Relaxed point defects in MgZnSeS (P3m1)

Each is one defect in a periodic cell, named by the atoms that it adds and removes. Nearby atoms may have rearranged, and its site needn't be the most stable one. Unless it was free, the lattice is the bulk crystal's, which may come from another functional.

Mo in place of one Zn atom (Mg12MoS12Se12Zn11, charge -3, atomic moments summing to 2.5 μB), loosely relaxed in HSE06:
48
Lattice="8.0343 0 -6.5249 -4.0172 6.9579 -6.5249 4.0172 6.9579 6.5249" pbc="T T T"
Mo 4.552 9.194 -10.325
Se 6.035 3.679 -9.21
Se -0.059 6.957 -9.184
Se 3.865 6.934 -8.877
Se 6.082 10.61 -8.736
Mg 5.923 3.54 -6.685
Mg 2.235 10.399 -6.726
Mg 0.056 6.923 -6.62
Mg 4.014 6.931 -6.396
Mg 6.1 10.411 -6.257
S 7.838 2.245 -6.15
S 0.245 9.25 -6.061
S -1.953 5.734 -5.912
S 3.989 2.328 -5.772
S 2 5.727 -5.712
S 6.055 5.8 -5.739
S 8.105 9.194 -5.68
S 6.09 12.759 -5.657
S 4.083 9.235 -5.646
Zn -0.878 9.053 -3.957
Zn -2.152 6.881 -3.832
Zn 4.079 2.389 -3.393
Zn 6.126 5.756 -3.382
Zn 2.016 12.604 -3.44
Zn 1.996 5.724 -3.35
Zn 3.947 9.248 -3.301
Zn 8.151 9.328 -3.316
Zn 6.011 12.78 -3.313
Se 6.251 3.397 -2.766
Se 0.094 6.991 -2.562
Se 1.919 10.345 -2.602
Se 2.047 3.431 -2.487
Se 4.07 6.884 -2.54
Se 8.072 6.996 -2.505
Se 6.018 10.397 -2.55
Mg 2.023 10.357 -0.064
Mg 0.044 13.845 -0.075
Mg 0.035 6.908 -0.034
Mg 5.981 10.388 0.026
Mg 4.035 6.87 0.052
Mg 8.111 6.947 0.072
Mg 1.993 3.3 0.282
S 6.096 5.728 0.706
S 2.017 5.733 0.8
S 4.013 9.202 0.785
Zn 2.005 5.751 3.162
Zn 3.958 9.331 3.212
Se 4.061 6.942 3.856
